Relaxed point defects in Sr2ZnO3 (C2/c)

Each is one defect in a periodic cell, named by the atoms that it adds and removes. Nearby atoms may have rearranged, and its site needn't be the most stable one. Unless it was free, the lattice is the bulk crystal's, which may come from another functional.

O in place of one Sr atom (O37Sr23Zn12, charge -1, atomic moments summing to 0.9 μB), loosely relaxed in r2SCAN:
72
Lattice="-8.3896 -5.4444 0.0206 -8.3896 5.4444 0.0206 0.7975 0 -11.8824" pbc="T T T"
O -3.528 1.075 -11.592
O -8.993 1.09 -11.52
O -6.725 -4.362 -11.395
Sr -9.153 -4.29 -11.048
Sr -11.6 1.124 -10.995
Sr -6.237 1.282 -11.016
O -3.148 -1.944 -10.351
O -5.819 3.564 -10.37
O -8.674 -1.981 -10.287
Sr -6.168 -2.259 -10.205
Sr -11.779 -2.268 -10.077
Sr -9.037 3.213 -10.057
Zn -8.903 -0.074 -9.951
Zn -3.431 -0.045 -10.004
Zn -14.552 -0.082 -9.835
O -10.561 -0.132 -8.906
O -5.006 -0.062 -8.887
O -13.372 1.158 -8.929
O -7.808 1.2 -8.869
O -2.219 1.15 -8.931
O -7.807 5.219 -8.866
Zn -12.207 -0.053 -7.856
Zn -6.644 -0.044 -7.851
Zn -1.058 -0.044 -7.869
Sr -3.877 -2.254 -7.768
Sr -9.351 -2.283 -7.741
Sr -6.571 3.161 -7.718
O -12.492 -1.955 -7.507
O -6.862 -1.952 -7.525
O -9.793 3.502 -7.515
Sr -9.471 1.162 -6.857
Sr -6.646 -4.315 -6.835
Sr -3.814 1.152 -6.83
O -9.219 -4.34 -6.27
O -12.015 1.085 -6.276
O -6.454 1.111 -6.247
O -9.48 -1.069 -5.645
O -3.969 -1.075 -5.605
O -6.735 4.37 -5.601
Sr -12.153 -1.175 -5.054
Sr -9.486 4.333 -5.068
Sr -6.574 -1.119 -5.039
O -6.326 -3.484 -4.528
O -9.215 1.989 -4.4
O -3.441 1.954 -4.408
Zn -9.385 0.096 -4.077
Sr -12.253 2.26 -4.133
Sr -6.711 2.363 -4.11
Sr -9.195 -3.177 -3.982
Zn -15.005 0.139 -3.957
Zn -3.797 0.091 -4.018
O -8.328 5.305 -3.092
O -8.188 -0.979 -3.02
O -10.964 -0.185 -3.03
O -5.45 0.214 -3.006
O -2.728 -1.15 -2.949
O -13.772 -1.042 -2.945
Zn -12.514 0.039 -1.885
Zn -1.51 0.023 -1.941
Zn -7.057 0.153 -1.925
Sr -9.793 2.336 -1.761
Sr -4.187 2.298 -1.82
O -10.169 -3.535 -1.581
O -12.306 1.903 -1.573
O -7.256 2.083 -1.59
Sr -4.566 -1.3 -0.95
Sr -7.069 4.529 -0.951
Sr -9.622 -1.231 -0.879
O -12.285 -1.111 -0.317
O -6.979 -0.845 -0.268
O -9.602 4.374 -0.308
O -6.25 -4.024 -0.199

O in place of one Sr atom (O37Sr23Zn12, charge -3, atomic moments summing to 0.9 μB), loosely relaxed in r2SCAN:
72
Lattice="-8.3896 -5.4444 0.0206 -8.3896 5.4444 0.0206 0.7975 0 -11.8824" pbc="T T T"
O -8.55 1.028 -11.584
O -3.536 1.013 -11.626
O -6.493 -4.32 -11.494
Sr -9.087 -4.351 -11.022
Sr -12.24 1.107 -10.981
Sr -6.17 1.194 -11.02
O -8.892 -1.952 -10.268
O -3.441 -2.005 -10.255
O -5.767 3.536 -10.331
Sr -9.328 3.029 -10.243
Sr -11.731 -2.253 -10.113
Sr -6.384 -2.223 -10.109
Zn -3.512 -0.079 -10.003
Zn -9.021 -0.017 -9.977
Zn -14.778 -0.092 -9.945
O -10.784 0.108 -9.127
O -2.326 1.144 -8.992
O -8.017 4.998 -9.04
O -5.149 -0.007 -8.94
O -13.655 1.083 -8.784
O -7.946 1.228 -8.842
Zn -1.187 -0.105 -7.962
Zn -6.771 -0.041 -7.858
Zn -12.286 -0.036 -7.846
Sr -6.579 3.162 -7.825
Sr -4.006 -2.308 -7.727
Sr -9.501 -2.273 -7.646
O -7.003 -1.953 -7.554
O -12.39 -1.958 -7.502
O -9.993 3.521 -7.488
Sr -6.833 -4.315 -6.799
Sr -3.927 1.1 -6.832
Sr -9.511 1.293 -6.815
O -9.311 -4.364 -6.431
O -12.062 1.074 -6.253
O -6.501 1.099 -6.307
O -9.491 -0.877 -5.715
O -6.882 4.364 -5.685
O -4.142 -1.11 -5.647
Sr -11.938 -1.216 -4.992
Sr -6.825 -1.183 -5.043
Sr -9.407 4.487 -5.03
O -6.386 -3.523 -4.507
O -3.936 1.901 -4.433
O -9.059 2.076 -4.421
Sr -6.551 2.339 -4.226
Zn -3.902 0.014 -4.056
Zn -9.393 0.163 -4.063
Sr -12.35 2.3 -4.103
Zn -14.929 0.041 -4.019
O -13.698 -1.142 -3.063
O -11.063 0.259 -3.087
O -2.627 -1.112 -3.021
O -5.458 -0.257 -2.962
O -8.305 -0.929 -2.903
O -8.135 5.278 -2.892
Sr -7.49 -3.156 -2.044
Zn -1.459 0.111 -1.99
Zn -7.002 0.091 -1.873
Zn -12.601 0.16 -1.923
Sr -4.201 2.229 -1.865
Sr -9.527 2.421 -1.911
O -13.524 1.85 -1.752
O -7.001 2.034 -1.617
O -10.093 -3.467 -1.458
Sr -4.327 -1.37 -0.944
Sr -9.931 -1.006 -0.944
Sr -6.89 4.389 -0.924
O -11.465 1.863 -0.659
O -12.508 -1.091 -0.391
O -6.939 -1.091 -0.311
O -9.599 4.396 -0.338

O in place of one Zn atom (O37Sr24Zn11, charge -2), loosely relaxed in r2SCAN:
72
Lattice="-8.3896 -5.4444 0.0206 -8.3896 5.4444 0.0206 0.7975 0 -11.8824" pbc="T T T"
O -9.264 1.094 -11.587
O -3.433 1.103 -11.555
O -6.387 -4.322 -11.518
Sr -8.915 -4.289 -10.99
Sr -11.753 1.161 -10.975
Sr -6.069 1.163 -10.869
O -3.038 -1.971 -10.371
O -8.79 -1.923 -10.388
O -5.716 3.555 -10.341
Sr -11.661 -2.232 -10.098
Sr -9.011 3.221 -10.099
Zn -3.317 -0.066 -9.951
Sr -6.284 -2.081 -9.892
Zn -14.512 -0.011 -9.916
Zn -8.871 0.011 -9.91
O -7.785 1.427 -9.101
O -4.892 -0.212 -8.895
O -10.544 -0.032 -8.877
O -2.108 1.133 -8.938
O -13.343 1.198 -8.895
O -7.74 5.226 -8.875
O -7.509 -0.96 -7.851
Sr -3.677 -2.335 -7.765
Zn -1 -0.079 -7.845
Zn -12.158 -0.03 -7.828
Sr -6.522 3.124 -7.774
Sr -9.541 -2.321 -7.674
O -7.039 -2.322 -7.47
O -12.389 -1.969 -7.509
O -9.669 3.452 -7.438
Sr -8.95 1.046 -6.919
Sr -4.074 1.042 -6.915
Sr -6.566 -4.457 -6.776
O -9.172 -4.426 -6.221
O -12.29 1.041 -6.199
O -6.421 1.272 -6.13
O -9.569 -1.102 -5.558
O -4.071 -1.113 -5.624
O -6.741 4.337 -5.553
Sr -6.638 -1.052 -5.364
Sr -12.14 -1.176 -5.039
Sr -9.345 4.261 -5.045
O -6.383 -3.446 -4.351
O -3.425 1.942 -4.368
O -9.045 1.962 -4.342
Sr -9.314 -3.186 -4.141
Zn -3.806 0.056 -4.053
Sr -12.293 2.29 -4.119
Zn -14.946 0.077 -3.966
Zn -9.37 0.082 -4.015
Sr -6.598 2.305 -4.047
O -2.612 -1.156 -2.999
O -11.013 0.184 -2.985
O -8.18 -5.376 -2.935
O -13.765 -1.139 -2.935
O -8.182 -1.093 -2.942
O -5.332 0.211 -2.853
Zn -12.611 0.085 -1.9
Zn -7.011 0.091 -1.873
Zn -1.445 0.061 -1.948
Sr -7.031 -3.114 -1.754
Sr -9.779 2.288 -1.803
Sr -4.129 2.278 -1.819
O -10.034 -3.465 -1.568
O -12.955 1.978 -1.552
O -7.319 1.982 -1.468
Sr -9.822 -1.08 -0.858
Sr -4.236 -1.124 -0.87
Sr -6.998 4.322 -0.847
O -9.596 4.379 -0.352
O -12.39 -1.075 -0.345
O -6.82 -1.052 -0.276

O in place of one Zn atom (O37Sr24Zn11, charge -4), relaxed in r2SCAN:
72
Lattice="-8.3896 -5.4444 0.0206 -8.3896 5.4444 0.0206 0.7975 0 -11.8824" pbc="T T T"
O -3.223 1.066 -11.651
O -6.412 -4.391 -11.62
O -9.234 1.113 -11.579
Sr -8.911 -4.29 -10.957
Sr -11.831 1.156 -10.951
Sr -6.403 1.257 -11.015
O -5.758 3.523 -10.473
O -9.12 -1.929 -10.337
O -3.228 -1.944 -10.296
Sr -11.777 -2.405 -10.164
Sr -9.153 3.203 -10.051
Zn -14.559 -0.063 -10.03
Zn -3.426 -0.04 -9.993
Zn -8.924 -0.054 -9.599
Sr -6.325 -1.712 -9.45
O -5.067 0.424 -9.169
O -7.82 1.543 -9.116
O -7.769 5.262 -8.978
O -13.335 0.915 -8.93
O -2.159 0.975 -8.869
O -10.588 0.608 -8.788
O -8.032 -0.975 -7.909
Sr -6.475 3.077 -7.863
Zn -12.092 -0.136 -7.834
Zn -0.903 -0.086 -7.802
Sr -11.819 2.812 -7.712
Sr -9.741 -2.436 -7.578
O -12.274 -2.05 -7.567
O -9.438 3.469 -7.383
O -5.65 -2.253 -7.277
Sr -4.135 0.872 -6.981
Sr -6.43 -4.414 -6.873
Sr -8.939 1.051 -6.882
O -8.964 -4.369 -6.231
O -6.39 1.204 -6.156
O -12.186 0.908 -6.142
Sr -6.822 -1.146 -5.701
O -3.511 -1.074 -5.595
O -6.531 4.32 -5.598
O -9.632 -1.171 -5.471
Sr -12.184 -1.217 -5.014
Sr -9.402 4.269 -5.031
O -9.059 1.948 -4.359
O -6.455 -3.444 -4.305
O -3.372 1.928 -4.328
Sr -12.388 2.318 -4.175
Sr -9.273 -3.2 -4.094
Sr -6.622 2.283 -4.086
Zn -3.782 0.041 -4.033
Zn -14.971 0.068 -4.018
Zn -9.414 0.067 -3.988
O -11.075 0.254 -2.99
O -8.232 5.407 -3.003
O -13.787 -1.152 -2.925
O -2.67 -1.178 -2.873
O -8.26 -1.098 -2.886
O -5.316 0.253 -2.843
Zn -1.451 0.047 -1.908
Zn -12.655 0.104 -1.893
Zn -7.03 0.078 -1.923
Sr -4.044 2.285 -1.855
Sr -9.831 2.289 -1.819
Sr -7.06 -3.078 -1.706
O -9.938 -3.464 -1.57
O -7.365 1.982 -1.584
O -12.99 1.99 -1.539
Sr -4.306 -1.126 -0.867
Sr -7.036 4.312 -0.935
Sr -9.859 -1.064 -0.747
O -12.426 -1.078 -0.349
O -6.897 -1.013 -0.272
O -9.609 4.354 -0.314

O in place of one Zn atom (O37Sr24Zn11, charge -1, atomic moments summing to 0.9 μB), loosely relaxed in r2SCAN:
72
Lattice="-8.3896 -5.4444 0.0206 -8.3896 5.4444 0.0206 0.7975 0 -11.8824" pbc="T T T"
O -9.256 1.078 -11.574
O -6.38 -4.329 -11.529
O -3.496 1.093 -11.543
Sr -8.917 -4.288 -10.984
Sr -11.743 1.151 -10.977
Sr -6.129 1.172 -10.906
O -3.104 -1.945 -10.354
O -8.765 -1.929 -10.321
O -5.75 3.546 -10.349
Sr -11.715 -2.243 -10.101
Sr -9.035 3.214 -10.082
Sr -6.241 -2.179 -10.003
Zn -3.363 -0.058 -9.964
Zn -14.516 -0.026 -9.92
Zn -8.873 0.015 -9.905
O -7.783 1.424 -9.083
O -4.95 -0.28 -8.902
O -2.202 1.113 -8.902
O -13.336 1.167 -8.891
O -7.767 5.272 -8.901
O -10.52 -0.069 -8.842
O -7.252 -0.939 -7.879
Zn -1.003 -0.067 -7.839
Zn -12.144 -0.046 -7.812
Sr -6.525 3.124 -7.772
Sr -3.682 -2.35 -7.728
Sr -9.536 -2.315 -7.7
O -6.899 -2.235 -7.465
O -12.383 -1.983 -7.498
O -9.662 3.471 -7.439
Sr -4.085 1.046 -6.878
Sr -8.976 1.081 -6.908
Sr -6.552 -4.443 -6.777
O -9.143 -4.37 -6.253
O -12.246 1.039 -6.195
O -6.43 1.263 -6.124
O -9.516 -1.08 -5.603
O -4.03 -1.105 -5.608
O -6.755 4.362 -5.569
Sr -6.591 -1.027 -5.199
Sr -12.143 -1.17 -5.031
Sr -9.363 4.295 -5.037
O -6.367 -3.445 -4.356
O -3.426 1.943 -4.38
O -9.095 1.977 -4.352
Sr -9.333 -3.169 -4.151
Sr -12.264 2.275 -4.119
Sr -6.639 2.33 -4.064
Zn -14.952 0.081 -3.965
Zn -9.375 0.081 -4.031
Zn -3.782 0.065 -4.036
O -2.617 -1.157 -2.98
O -8.186 -1.108 -2.96
O -11.006 0.155 -2.984
O -8.194 -5.343 -2.946
O -13.776 -1.143 -2.932
O -5.375 0.184 -2.917
Zn -12.608 0.077 -1.904
Zn -7.021 0.083 -1.886
Zn -1.446 0.064 -1.938
Sr -7.006 -3.134 -1.778
Sr -9.778 2.283 -1.79
Sr -4.139 2.276 -1.818
O -10.05 -3.466 -1.553
O -12.928 1.974 -1.543
O -7.313 1.976 -1.484
Sr -9.826 -1.1 -0.866
Sr -4.244 -1.122 -0.9
Sr -7.011 4.327 -0.863
O -12.395 -1.078 -0.338
O -6.833 -1.065 -0.301
O -9.611 4.38 -0.338

O in place of one Zn atom (O37Sr24Zn11, charge -3, atomic moments summing to 0.9 μB), relaxed in r2SCAN:
72
Lattice="-8.3896 -5.4444 0.0206 -8.3896 5.4444 0.0206 0.7975 0 -11.8824" pbc="T T T"
O -9.234 1.091 -11.553
O -3.327 1.108 -11.59
O -6.414 -4.347 -11.547
Sr -8.926 -4.29 -11
Sr -11.748 1.139 -10.945
Sr -6.165 1.217 -10.877
O -8.831 -1.949 -10.434
O -5.684 3.555 -10.393
O -3.166 -1.959 -10.33
Sr -11.654 -2.249 -10.103
Sr -9.126 3.26 -10.065
Zn -14.533 -0.033 -9.954
Zn -3.356 -0.034 -9.958
Sr -6.328 -2.004 -9.81
Zn -8.818 -0.01 -9.785
O -7.84 1.588 -9.108
O -4.974 0.059 -8.986
O -10.564 -0.044 -8.905
O -13.296 1.055 -8.931
O -2.104 1.112 -8.927
O -7.754 5.186 -8.892
O -7.797 -0.792 -8.041
Zn -12.131 -0.067 -7.8
Zn -1.001 -0.087 -7.831
Sr -6.46 3.081 -7.804
Sr -3.821 -2.381 -7.735
Sr -9.531 -2.331 -7.657
O -12.327 -1.999 -7.472
O -6.365 -2.385 -7.432
O -9.755 3.481 -7.409
Sr -4.046 1.033 -6.92
Sr -9.003 1.09 -6.914
Sr -6.556 -4.541 -6.821
O -9.107 -4.409 -6.229
O -12.234 1.01 -6.174
O -6.391 1.268 -6.14
Sr -6.656 -1.071 -5.557
O -4.025 -1.098 -5.602
O -9.555 -1.121 -5.534
O -6.747 4.277 -5.531
Sr -12.112 -1.188 -5.01
Sr -9.375 4.256 -5.033
O -3.38 1.927 -4.365
O -9.054 1.952 -4.351
O -6.426 -3.471 -4.308
Sr -9.261 -3.191 -4.126
Sr -12.354 2.292 -4.117
Zn -14.955 0.051 -3.97
Zn -9.353 0.069 -3.997
Zn -3.829 0.053 -4.04
Sr -6.617 2.285 -4.047
O -2.635 -1.174 -2.983
O 0.192 0 -2.965
O -11.023 0.204 -2.995
O -13.757 -1.153 -2.927
O -8.196 -1.095 -2.901
O -5.305 0.271 -2.795
Zn -1.456 0.05 -1.95
Zn -12.612 0.089 -1.897
Zn -7.009 0.094 -1.872
Sr -9.794 2.284 -1.801
Sr -4.063 2.291 -1.831
Sr -7.026 -3.103 -1.727
O -9.975 -3.468 -1.586
O -12.947 1.979 -1.536
O -7.349 1.986 -1.488
Sr -4.26 -1.114 -0.857
Sr -7.014 4.318 -0.881
Sr -9.818 -1.07 -0.828
O -12.379 -1.071 -0.349
O -6.825 -1.03 -0.268
O -9.645 4.365 -0.345

O in place of one Zn atom (O37Sr24Zn11, charge +1, atomic moments summing to 0.9 μB), loosely relaxed in r2SCAN:
72
Lattice="-8.3896 -5.4444 0.0206 -8.3896 5.4444 0.0206 0.7975 0 -11.8824" pbc="T T T"
O -6.402 -4.347 -11.571
O -9.13 1.089 -11.509
O -3.674 1.087 -11.494
Sr -8.91 -4.277 -10.985
Sr -11.7 1.12 -10.962
Sr -6.253 1.183 -11.025
O -3.21 -1.938 -10.295
O -5.87 3.515 -10.349
O -8.667 -1.93 -10.232
Sr -11.832 -2.254 -10.074
Sr -6.158 -2.312 -10.138
Sr -9.042 3.238 -10.054
Zn -3.333 -0.077 -10
Zn -14.55 -0.041 -9.957
Zn -8.876 -0.013 -9.878
O -7.805 1.36 -8.995
O -13.336 1.099 -8.924
O -7.818 5.368 -8.938
O -10.517 -0.077 -8.837
O -2.348 1.085 -8.842
O -5.151 -0.412 -8.631
O -6.486 -0.686 -8.01
Zn -12.166 -0.07 -7.821
Zn -1.027 -0.039 -7.834
Sr -6.568 3.21 -7.79
Sr -3.681 -2.39 -7.691
Sr -9.511 -2.288 -7.735
O -6.526 -2.061 -7.545
O -12.412 -1.985 -7.497
O -9.649 3.501 -7.458
Sr -9.163 1.144 -6.851
Sr -6.566 -4.379 -6.794
Sr -3.982 1.112 -6.792
O -9.13 -4.319 -6.275
O -12.16 1.034 -6.212
O -6.531 1.266 -6.208
O -9.373 -1.072 -5.652
O -3.974 -1.091 -5.601
O -6.707 4.37 -5.589
Sr -6.559 -1.073 -5.103
Sr -12.185 -1.159 -5.013
Sr -9.371 4.315 -5.03
O -6.337 -3.453 -4.383
O -3.47 1.941 -4.399
O -9.112 1.974 -4.358
Sr -9.374 -3.157 -4.132
Sr -12.229 2.263 -4.112
Zn -14.966 0.082 -3.979
Zn -9.369 0.065 -4.035
Zn -3.763 0.051 -4.004
Sr -6.665 2.333 -4.046
O -8.215 -5.318 -2.963
O -2.619 -1.167 -2.965
O -8.202 -1.148 -2.972
O -11.005 0.09 -2.99
O -5.41 0.17 -2.971
O -13.811 -1.148 -2.922
Zn -12.615 0.05 -1.899
Zn -7.049 0.057 -1.928
Zn -1.461 0.06 -1.932
Sr -6.978 -3.159 -1.829
Sr -9.818 2.276 -1.799
Sr -4.175 2.281 -1.805
O -10.111 -3.487 -1.51
O -12.874 1.951 -1.52
O -7.343 1.961 -1.544
Sr -9.814 -1.13 -0.864
Sr -4.277 -1.133 -0.926
Sr -7.067 4.325 -0.889
O -12.382 -1.086 -0.311
O -6.849 -1.076 -0.334
O -9.682 4.379 -0.309

Sr in place of one O atom (O35Sr25Zn12, charge +2), relaxed in r2SCAN:
72
Lattice="-8.3896 -5.4444 0.0206 -8.3896 5.4444 0.0206 0.7975 0 -11.8824" pbc="T T T"
O -3.401 1.092 -11.604
O -6.515 -4.398 -11.5
O -8.82 1.109 -11.398
Sr -6.158 1.193 -11.206
Sr -9.032 -4.346 -11.088
Sr -12.032 1.084 -10.994
O -5.521 3.581 -10.585
O -8.811 -1.975 -10.262
O -3.45 -1.933 -10.274
Sr -11.406 -2.224 -10.227
Sr -6.297 -2.266 -10.105
Zn -3.458 0.014 -9.95
Sr -9.368 3.09 -10.033
Zn -14.749 -0.159 -9.948
Zn -8.769 0.022 -9.702
O -10.652 0.28 -9.067
O -2.027 0.996 -8.975
O -5.061 0.469 -8.932
O -13.573 1.055 -8.905
O -7.637 4.57 -8.643
Sr -5.662 2.836 -8.374
Zn -12.277 -0.065 -7.993
Zn -6.862 0.033 -8.03
Zn -0.963 -0.191 -7.883
Sr -9.284 -2.365 -7.702
Sr -4.057 -2.277 -7.727
O -11.962 -1.952 -7.581
O -6.702 -1.952 -7.528
O -10.019 3.434 -7.42
Sr -6.569 -4.41 -6.778
Sr -9.929 0.951 -6.802
Sr -3.648 1.037 -6.766
Sr -7.814 2.943 -6.626
O -6.281 1.116 -6.383
O -9.174 -4.507 -6.266
O -12.274 1.033 -6.291
O -9.488 -1.11 -5.607
O -6.325 4.32 -5.583
O -3.987 -1.106 -5.529
Sr -6.638 -1.087 -5.168
Sr -12.172 -1.173 -5.037
Sr -1.398 -1.102 -4.881
O -8.935 2.003 -4.621
O -3.439 1.914 -4.368
O -6.49 -3.503 -4.345
Sr -9.323 -3.191 -4.137
Sr -12.447 2.252 -4.051
Zn -14.987 0.004 -3.963
Zn -9.338 0.114 -4.04
Zn -3.883 0.054 -3.951
Sr -6.454 2.239 -3.947
O -11.023 0.356 -3.119
O -8.245 -1.145 -3.009
O -8.3 5.355 -3.045
O -13.781 -1.16 -2.869
O -2.744 -1.203 -2.872
O -5.43 0.2 -2.885
Zn -7.104 0.025 -1.976
Zn -1.49 0.004 -1.913
Zn -12.542 0.057 -1.922
Sr -7.101 -3.193 -1.785
Sr -4.01 2.318 -1.798
Sr -9.832 2.258 -1.729
O -9.951 -3.502 -1.571
O -7.387 1.951 -1.645
O -13.019 1.918 -1.504
Sr -7.093 4.299 -0.956
Sr -4.349 -1.146 -0.867
Sr -9.693 -1.084 -0.759
O -6.932 -1.086 -0.356
O -12.126 -1.034 -0.389
O -9.735 4.31 -0.27

Sr in place of one O atom (O35Sr25Zn12, charge +4), relaxed in r2SCAN:
72
Lattice="-8.3896 -5.4444 0.0206 -8.3896 5.4444 0.0206 0.7975 0 -11.8824" pbc="T T T"
O -11.305 -0.884 -11.839
O -6.235 -4.394 -11.561
O -3.574 1.143 -11.591
Sr -6.102 1.177 -11.33
O -8.73 1.068 -11.175
Sr -9.098 -4.238 -10.978
Sr -12.123 1.362 -11.04
Zn -9.932 -0.369 -10.507
O -3.174 -1.883 -10.291
O -6.16 3.424 -10.256
O -8.672 -1.871 -10.232
Sr -9.051 3.328 -10.162
Sr -6.224 -2.334 -10.077
Sr -12.093 -2.401 -9.962
Zn -3.52 -0.01 -9.966
Zn -14.604 -0.073 -9.92
O -5.318 0.116 -9.132
O -7.796 -5.257 -8.895
Sr -7.793 0.206 -8.893
O -13.319 1.098 -8.874
O -2.27 1.099 -8.915
O -10.269 0.118 -8.657
Zn -0.986 -0.072 -7.867
Sr -3.493 -2.401 -7.83
Zn -12.068 -0.01 -7.824
Sr -9.364 -2.332 -7.711
O -6.916 -1.872 -7.556
Sr -6.538 3.33 -7.625
O -12.414 -1.883 -7.499
O -9.43 3.425 -7.531
Zn -5.655 -0.37 -7.282
Sr -6.493 -4.239 -6.811
Sr -3.466 1.362 -6.75
O -6.856 1.069 -6.613
Sr -9.484 1.177 -6.462
O -9.354 -4.392 -6.227
O -12.014 1.144 -6.199
O -4.282 -0.886 -5.951
O -9.555 -1.126 -5.526
O -6.596 4.383 -5.505
Sr -6.835 -1.215 -4.977
Sr -12.182 -1.062 -4.954
Sr -9.166 4.329 -4.963
O -6.288 -3.478 -4.358
O -3.602 2 -4.374
Zn -3.854 0.068 -4.157
O -9.091 1.93 -4.223
Sr -9.475 -3.206 -4.064
Sr -6.563 2.219 -4.119
Sr -12.277 2.353 -4.08
Zn -9.384 0.001 -3.905
Zn -14.887 0.076 -3.904
O -2.619 -1.091 -3.181
O -5.452 0.038 -3.109
O -8.192 -5.32 -2.953
O -8.192 -1.255 -2.952
O -10.932 0.035 -2.799
O -13.766 -1.094 -2.727
Zn -6.999 0 -2.002
Zn -1.497 0.075 -2.001
Sr -6.911 -3.207 -1.842
Zn -12.53 0.065 -1.754
Sr -9.825 2.218 -1.788
Sr -4.11 2.352 -1.827
O -7.295 1.93 -1.685
O -10.098 -3.479 -1.549
O -12.784 1.997 -1.534
Sr -4.203 -1.063 -0.954
Sr -9.552 -1.215 -0.929
Sr -7.217 4.327 -0.944
O -6.83 -1.128 -0.38
O -9.789 4.381 -0.4

Sr in place of one O atom (O35Sr25Zn12, charge +3, atomic moments summing to 0.6 μB), relaxed in r2SCAN:
72
Lattice="-8.3896 -5.4444 0.0206 -8.3896 5.4444 0.0206 0.7975 0 -11.8824" pbc="T T T"
O -3.429 1.084 -11.611
O -6.515 -4.396 -11.492
O -8.737 1.122 -11.363
Sr -6.133 1.213 -11.237
Sr -9.034 -4.349 -11.091
Sr -12.062 1.073 -10.998
O -5.517 3.594 -10.58
O -3.486 -1.94 -10.267
Sr -11.435 -2.268 -10.247
O -8.802 -1.98 -10.235
Sr -6.27 -2.285 -10.13
Zn -3.485 -0.005 -9.963
Sr -9.397 3.105 -10.03
Zn -14.755 -0.154 -9.941
Zn -8.895 -0.064 -9.842
O -10.604 0.376 -9.037
O -5.116 0.511 -8.972
O -2.063 0.973 -8.979
O -13.557 1.037 -8.894
O -7.644 4.572 -8.643
Sr -5.665 2.884 -8.356
Zn -12.243 -0.055 -7.985
Zn -0.97 -0.189 -7.888
Zn -6.707 -0.049 -7.943
Sr -9.303 -2.387 -7.684
Sr -4.024 -2.312 -7.719
O -6.725 -1.953 -7.552
O -11.936 -1.944 -7.606
O -10.011 3.433 -7.424
Sr -6.559 -4.403 -6.772
Sr -9.899 0.967 -6.757
Sr -3.63 1.049 -6.767
Sr -7.819 3.011 -6.592
O -6.346 1.132 -6.413
O -9.179 -4.511 -6.273
O -12.24 1.031 -6.283
O -14.675 -1.105 -5.562
O -9.462 -1.108 -5.604
O -4.008 -1.096 -5.55
Sr -6.649 -1.106 -5.11
Sr -12.158 -1.165 -5.021
Sr -1.419 -1.093 -4.87
O -8.946 2.017 -4.601
O -3.442 1.913 -4.386
O -6.48 -3.504 -4.348
Sr -9.323 -3.201 -4.131
Zn -14.984 0.003 -3.955
Zn -9.331 0.115 -4.03
Zn -3.897 0.06 -3.968
Sr -12.437 2.248 -4.044
Sr -6.466 2.249 -3.937
O -11.003 0.34 -3.087
O -8.24 -1.159 -3.01
O -8.306 5.359 -3.048
O -13.781 -1.16 -2.855
O -2.761 -1.192 -2.877
O -5.455 0.19 -2.919
Zn -7.108 0.024 -1.978
Zn -1.499 0.005 -1.915
Zn -12.541 0.051 -1.912
Sr -7.092 -3.205 -1.791
Sr -4.01 2.318 -1.809
O -7.393 1.953 -1.655
Sr -9.835 2.266 -1.733
O -9.957 -3.501 -1.566
O -13.011 1.911 -1.494
Sr -7.11 4.304 -0.955
Sr -4.356 -1.151 -0.881
Sr -9.681 -1.1 -0.827
O -6.943 -1.089 -0.363
O -12.093 -1.028 -0.372
O -9.756 4.314 -0.267

Zn in place of one O atom (O35Sr24Zn13, charge +2), relaxed in r2SCAN:
72
Lattice="-8.3896 -5.4444 0.0206 -8.3896 5.4444 0.0206 0.7975 0 -11.8824" pbc="T T T"
O -6.459 -4.344 -11.558
O -9.082 1.119 -11.499
O -3.633 1.12 -11.536
Sr -6.113 1.175 -11.17
Sr -9.002 -4.292 -11.01
Sr -11.702 1.181 -11.001
O -8.814 -1.951 -10.32
O -3.018 -1.884 -10.342
O -6.007 3.486 -10.307
Sr -8.918 3.24 -10.164
Sr -6.279 -2.267 -10.074
Sr -11.824 -2.237 -10.071
Zn -14.541 -0.016 -9.968
Zn -8.861 0.008 -9.877
Zn -3.409 -0.011 -9.948
O -10.538 0.101 -8.868
O -2.177 1.147 -8.934
O -13.331 1.201 -8.949
O -5.073 -0.089 -8.849
O -16.097 0.02 -8.814
Zn -7.061 0.347 -8.379
Sr -3.403 -2.463 -7.944
Zn -12.194 -0.012 -7.86
Zn -0.96 -0.047 -7.874
Sr -9.33 -2.227 -7.776
Sr -6.552 3.317 -7.713
O -12.456 -1.887 -7.514
O -9.43 3.435 -7.526
O -6.902 -1.899 -7.439
Zn -5.444 -0.72 -7.007
Sr -6.529 -4.252 -6.819
Sr -3.523 1.344 -6.831
Sr -9.443 1.097 -6.674
O -6.543 0.955 -6.513
O -9.372 -4.349 -6.244
O -12.044 1.128 -6.247
O -3.966 -1.016 -5.85
O -6.691 4.394 -5.595
O -9.575 -1.118 -5.525
Sr -12.246 -1.061 -5.004
Sr -9.295 4.303 -5.031
Sr -7.028 -1.21 -4.863
O -6.389 -3.455 -4.366
O -9.021 1.922 -4.36
O -3.667 1.979 -4.398
Sr -6.559 2.231 -4.167
Zn -3.896 0.064 -4.102
Sr -12.342 2.351 -4.11
Sr -9.568 -3.221 -4.043
Zn -15.006 0.085 -3.97
Zn -9.503 0.065 -3.928
O -5.577 -0.035 -3.158
O -2.681 -1.117 -3.102
O -8.276 -5.31 -2.99
O -11.144 0.278 -3.007
O -13.858 -1.139 -2.927
O -8.4 -1.174 -2.83
Zn -1.527 0.057 -1.966
Zn -7.092 0.019 -1.929
Zn -12.712 0.092 -1.892
Sr -7.031 -3.153 -1.765
Sr -9.788 2.276 -1.837
Sr -4.277 2.313 -1.79
O -7.254 1.95 -1.621
O -10.23 -3.501 -1.547
O -12.952 1.992 -1.511
Sr -4.255 -1.127 -0.895
Sr -7.106 4.343 -0.924
Sr -9.935 -1.139 -0.804
O -9.686 4.351 -0.391
O -12.466 -1.053 -0.309
O -6.794 -1.082 -0.329
